Relaxed crystal structures

La3Ga4Ge4 (P2/m), relaxed in r2SCAN:
{"group": "P2/m", "cell": {"a": 4.524, "b": 4.204, "c": 13.812, "beta": 98.56}, "sites": [["La", "1a", 0, 0, 0], ["La", "2n", 0.1418, 0.5, 0.283], ["Ga", "2m", 0.3276, 0, 0.8214], ["Ga", "2n", 0.2682, 0.5, 0.5413], ["Ge", "2m", 0.3584, 0, 0.6452], ["Ge", "2n", 0.4745, 0.5, 0.0906]]}

La2Ni4ZnGe3 (P4mm), relaxed in PBEsol:
{"group": "P4mm", "cell": {"a": 4.157, "c": 9.765}, "sites": [["La", "1a", 0, 0, 0], ["La", "1b", 0.5, 0.5, 0.4991], ["Ni", "2c", 0.5, 0, 0.2443], ["Ni", "2c", 0.5, 0, 0.749], ["Zn", "1a", 0, 0, 0.3661], ["Ge", "1a", 0, 0, 0.6338], ["Ge", "1b", 0.5, 0.5, 0.865], ["Ge", "1b", 0.5, 0.5, 0.1358]]}

LaNi2GeAs (P4/nmm), relaxed in r2SCAN:
{"group": "P4/nmm", "origin": 2, "cell": {"a": 4.166, "c": 9.725}, "sites": [["La", "2c", 0.25, 0.25, 0.246], ["Ni", "2a", 0.75, 0.25, 0], ["Ni", "2c", 0.25, 0.25, 0.623], ["Ge", "2b", 0.75, 0.25, 0.5], ["As", "2c", 0.25, 0.25, 0.8714]]}

LaNi2GeAs (I4mm), relaxed in r2SCAN:
{"group": "I4mm", "cell": {"a": 4.154, "c": 9.979}, "sites": [["La", "2a", 0, 0, 0], ["Ni", "4b", 0, 0.5, 0.2504], ["Ge", "2a", 0, 0, 0.3629], ["As", "2a", 0, 0, 0.634]]}

La2Pd4GaGe3 (P-4m2), relaxed in r2SCAN:
{"group": "P-4m2", "cell": {"a": 4.368, "c": 10.198}, "sites": [["La", "2g", 0, 0.5, 0.2523], ["Pd", "1a", 0, 0, 0], ["Pd", "1b", 0.5, 0.5, 0], ["Pd", "2g", 0, 0.5, 0.6272], ["Ga", "1c", 0.5, 0.5, 0.5], ["Ge", "1d", 0, 0, 0.5], ["Ge", "2g", 0, 0.5, 0.8718]]}

La2Pd4GaGe3 (P4mm), relaxed in r2SCAN:
{"group": "P4mm", "cell": {"a": 4.405, "c": 10.076}, "sites": [["La", "1a", 0, 0, 0], ["La", "1b", 0.5, 0.5, 0.5062], ["Pd", "2c", 0.5, 0, 0.2504], ["Pd", "2c", 0.5, 0, 0.7527], ["Ga", "1a", 0, 0, 0.3737], ["Ge", "1a", 0, 0, 0.6269], ["Ge", "1b", 0.5, 0.5, 0.8787], ["Ge", "1b", 0.5, 0.5, 0.1288]]}
